Relaxed structures from a DFT study of interstitial H in amorphous In-Ga-Zn oxide (In:Ga:Zn = 3:1:1)

They can include metastable forms and reference structures, such as a clean host or a free molecule. Learned potentials proposed many of the starting structures, and made any amorphous part.

A periodic cell (Ga14HIn42O98Zn14, charge -1), relaxed in r2SCAN:
169
Lattice="12.9117 0 0 0 12.9117 0 0 0 12.9117" pbc="T T T"
O 7.886 2.889 0.007
O 10.632 3.084 0.13
O 2.43 5.344 0.181
O 12.29 5.782 0.165
O 10.169 7.942 0.304
O 0.57 3.23 0.521
O 2.166 8.432 0.714
O 4.937 8.771 0.695
O 9 5.67 0.795
O 8.002 12.512 0.814
O 10.862 12.736 0.752
In 12.006 1.672 0.861
In 6.109 11.338 0.863
In 3.6 6.946 0.973
Zn 8.665 9.014 1.106
O 3.864 11.502 1.158
O 0.821 0.506 1.306
In 7.043 1.552 1.441
O 12.042 9.579 1.357
In 3.954 0.802 1.451
In 0.854 5.136 1.544
Ga 7.146 6.072 1.456
In 12.776 11.57 1.533
O 3.078 2.771 1.688
In 9.252 3.754 1.657
In 10.999 6.48 1.675
O 5.298 5.963 1.838
Zn 0.842 8.636 2.019
O 5.786 0.149 2.297
O 7.451 7.756 2.37
In 9.494 12.445 2.42
O 8.975 1.746 2.524
O 5.907 3.028 2.496
O 9.292 10.244 2.456
O 10.902 4.592 2.573
O 0.104 6.942 2.681
In 4.154 4.227 2.816
O 2.784 5.885 2.824
In 5.526 8.676 2.795
O 7.835 4.905 2.859
O 6.417 10.547 2.921
Zn 2.981 11.129 2.924
In 1.508 2.051 3.034
O 1.094 10.458 2.958
O 12.171 1.827 3.145
Zn 10.995 9.69 3.143
O 2.905 0.219 3.225
O 11.387 11.756 3.239
O 3.637 9.324 3.33
O 0.829 4.104 3.424
O 10.19 7.463 3.379
Ga 6.729 3.909 3.959
Zn 8.049 10.262 3.966
Zn 6.212 12.299 3.983
In 11.79 3.736 4.191
In 8.314 7.224 4.246
In 1.356 6.082 4.348
O 8.259 12.228 4.313
Zn 9.159 2.133 4.408
O 3.242 2.825 4.457
In 12.149 0.175 4.606
O 5.198 4.653 4.709
O 11.829 9.053 4.78
O 7.295 2.414 4.908
Ga 11.303 7.32 4.873
O 5.641 8.215 4.946
In 0.729 10.009 4.991
O 1.117 0.994 5.063
In 3.343 0.829 5.219
O 12.222 5.789 5.152
O 9.96 3.663 5.332
O 7.573 5.718 5.389
O 1.707 7.942 5.379
In 3.677 8.891 5.355
O 8.213 9.049 5.439
O 5.021 12.565 5.41
O 10.399 0.973 5.462
Zn 5.717 6.364 5.658
O 2.556 10.717 5.665
O 12.683 11.605 6.003
O 12.436 3.059 6.2
In 3.575 4.015 6.194
O 10.015 7.218 6.23
In 9.155 12.442 6.246
O 1.703 5.094 6.303
O 3.987 6.199 6.566
Ga 0.833 1.909 6.652
Ga 7.028 2.183 6.682
In 9.082 5.114 6.674
Zn 6.585 9.038 6.813
Ga 9.571 8.928 6.931
O 10.052 10.758 6.878
O 2.629 2.063 7.041
Zn 10.559 2.462 6.997
In 12.666 5.012 7.075
O 7.57 0.41 7.228
O 5.338 1.776 7.268
In 2.214 7.11 7.379
O 3.408 8.92 7.513
In 5.422 12.486 7.457
O 8.001 3.425 7.572
O 6.159 7.231 7.589
Ga 2.576 10.583 7.554
O 10.851 4.376 7.839
In 11.963 10.963 7.826
O 5.956 10.53 7.856
O 3.334 12.212 7.911
O 4.599 4.168 8.072
O 0.275 6.732 8.098
O 8.275 9.062 8.241
O 10.045 1.075 8.313
O 0.296 1.219 8.293
Ga 4.87 6.007 8.331
O 0.963 10.204 8.379
O 11.014 9.015 8.528
O 8.798 5.798 8.652
In 2.266 0.834 8.879
Ga 5.062 2.612 8.92
O 3.31 6.663 9.19
In 7.443 7.368 9.238
In 8.06 0.71 9.344
Zn 7.459 4.29 9.298
Ga 10.234 4.753 9.537
O 5.96 12.821 9.554
In 12.182 7.607 9.663
O 11.874 11.794 9.719
In 11.613 1.033 9.806
O 6.144 5.697 9.767
O 3.785 1.797 9.911
O 6.693 2.527 9.898
In 9.578 9.816 9.911
In 6.327 10.744 9.961
Zn 3.931 8.332 10.13
O 8.338 11.544 10.178
O 11.106 3.188 10.365
O 5.916 8.703 10.427
In 0.844 10.669 10.491
O 2.048 12.5 10.525
O 11.087 6.05 10.556
H 0.905 7.107 10.71
O 8.738 8.047 10.715
O 1.438 4.09 10.847
O 2.736 9.664 10.753
O 8.842 4.424 10.855
O 9.338 1.097 11.023
In 2.251 6.024 11.032
O 12.447 9.049 11.131
In 4.42 0.201 11.164
Zn 5.411 5.615 11.59
O 12.668 1.141 11.656
Ga 9.405 2.835 11.684
O 4.037 7.002 11.726
O 5.15 11.219 11.734
Zn 6.166 2.773 11.849
In 12.41 4.123 11.773
In 9.26 6.44 11.832
O 4.644 3.903 11.88
O 10.181 10.404 11.855
Ga 1.272 0.205 12.213
In 9.354 12.231 12.157
Ga 6.231 8.433 12.279
O 2.895 1.101 12.486
In 2.676 3.254 12.464
O 6.896 6.688 12.512
Ga 11.369 9.226 12.594
O 1.042 11.251 12.615
O 5.572 1.108 12.74
In 3.142 10.059 12.742
O 7.34 9.788 12.877

A periodic cell (Ga14HIn42O98Zn14, charge -1), relaxed in HSE06:
169
Lattice="12.9117 0 0 0 12.9117 0 0 0 12.9117" pbc="T T T"
O 7.882 2.893 0.008
O 7.334 9.773 0.006
O 10.62 3.05 0.139
O 2.405 5.347 0.193
O 12.25 5.73 0.167
O 10.186 7.943 0.308
O 0.565 3.217 0.539
O 2.183 8.433 0.742
O 4.934 8.744 0.705
O 10.862 12.731 0.741
O 8.997 5.678 0.802
O 8.015 12.505 0.798
In 12.002 1.662 0.866
In 6.115 11.342 0.855
In 3.593 6.93 0.974
Zn 8.671 8.996 1.129
O 3.866 11.505 1.144
O 0.81 0.51 1.308
O 12.049 9.603 1.335
In 3.968 0.821 1.449
In 7.049 1.541 1.418
In 0.834 5.132 1.538
Ga 7.124 6.055 1.472
In 12.782 11.579 1.524
In 9.247 3.748 1.645
O 3.063 2.773 1.697
In 10.983 6.46 1.681
O 5.271 5.91 1.81
Zn 0.828 8.637 2.013
O 5.796 0.135 2.265
O 7.423 7.732 2.402
In 9.497 12.448 2.401
O 8.966 1.737 2.519
O 5.843 2.949 2.493
O 9.297 10.247 2.463
O 10.869 4.585 2.593
O 0.093 6.928 2.653
In 4.135 4.23 2.817
O 7.787 4.824 2.816
O 2.78 5.884 2.837
In 5.521 8.702 2.799
O 6.414 10.556 2.918
Zn 2.973 11.147 2.91
In 1.494 2.059 3.023
O 1.085 10.47 2.955
Zn 11.014 9.717 3.12
O 2.914 0.247 3.214
O 12.173 1.832 3.153
O 11.39 11.787 3.225
O 3.648 9.355 3.335
O 0.811 4.11 3.413
O 10.178 7.451 3.38
Ga 6.69 3.831 3.915
Zn 8.044 10.283 3.958
Zn 6.203 12.321 3.973
In 11.789 3.74 4.194
In 1.345 6.08 4.337
In 8.318 7.28 4.272
O 8.261 12.238 4.302
Zn 9.17 2.129 4.406
O 3.227 2.854 4.461
In 12.148 0.181 4.612
O 5.216 4.635 4.698
O 11.856 9.05 4.731
O 7.305 2.396 4.908
Ga 11.297 7.334 4.866
O 5.612 8.21 4.944
In 0.722 10.027 4.983
O 1.112 0.998 5.06
O 12.22 5.806 5.146
In 3.352 0.866 5.195
O 9.973 3.655 5.346
In 3.652 8.885 5.336
O 7.607 5.77 5.388
O 1.709 7.926 5.367
O 8.197 9.082 5.449
O 5.018 12.601 5.41
O 10.401 0.959 5.474
Zn 5.725 6.352 5.647
O 2.537 10.704 5.667
O 12.654 11.594 6.003
O 12.454 3.078 6.206
In 3.573 4.027 6.193
O 10.028 7.262 6.231
In 9.154 12.424 6.216
O 1.697 5.101 6.295
Ga 0.854 1.928 6.644
O 3.995 6.172 6.569
Ga 7.051 2.171 6.683
In 9.075 5.109 6.671
Zn 6.556 9.025 6.83
Ga 9.557 8.946 6.94
O 10.05 10.767 6.896
O 2.654 2.045 7.018
Zn 10.571 2.474 7.007
In 12.663 5.039 7.062
O 7.611 0.407 7.233
O 5.37 1.76 7.273
In 2.225 7.098 7.368
O 3.397 8.907 7.481
Ga 2.572 10.568 7.547
In 5.421 12.486 7.457
O 8 3.432 7.557
O 6.145 7.223 7.605
O 10.86 4.41 7.84
In 11.965 10.963 7.843
O 5.967 10.543 7.862
O 3.347 12.182 7.924
O 4.597 4.151 8.066
O 0.292 6.737 8.107
O 0.341 1.259 8.297
Ga 4.862 5.991 8.337
O 8.271 9.036 8.255
O 10.073 1.119 8.357
O 0.967 10.21 8.387
O 8.787 5.789 8.644
O 11.005 9.041 8.562
In 2.288 0.811 8.865
Ga 5.075 2.6 8.912
O 3.306 6.662 9.188
In 7.432 7.345 9.24
In 8.078 0.693 9.344
Zn 7.471 4.285 9.298
Ga 10.248 4.775 9.541
O 5.98 12.822 9.544
In 12.192 7.627 9.655
O 11.944 11.836 9.704
In 11.66 1.054 9.794
O 6.138 5.687 9.768
O 3.803 1.767 9.89
O 6.698 2.53 9.892
In 9.532 9.776 9.926
In 6.321 10.752 9.962
Zn 3.925 8.319 10.169
O 8.337 11.525 10.18
O 11.128 3.213 10.375
O 11.056 6.111 10.534
O 5.909 8.716 10.45
In 0.865 10.682 10.494
O 2.063 12.512 10.53
H 0.901 7.097 10.732
O 8.688 8.027 10.738
O 2.746 9.675 10.785
O 1.45 4.08 10.875
O 8.864 4.425 10.856
O 9.309 1.094 11.035
In 2.24 6.009 11.03
O 12.474 9.052 11.131
In 4.429 0.207 11.169
Zn 5.405 5.616 11.595
O 12.679 1.158 11.655
Ga 9.403 2.83 11.684
O 4.008 6.978 11.73
O 5.185 11.249 11.735
Zn 6.161 2.775 11.838
In 12.429 4.079 11.789
In 9.276 6.439 11.843
O 10.191 10.403 11.829
O 4.635 3.902 11.887
In 9.366 12.227 12.146
Ga 1.282 0.218 12.209
Ga 6.241 8.427 12.293
O 2.902 1.112 12.492
In 2.686 3.262 12.485
O 6.88 6.68 12.537
Ga 11.376 9.229 12.579
O 1.045 11.271 12.613
O 5.569 1.119 12.736
In 3.133 10.052 12.766
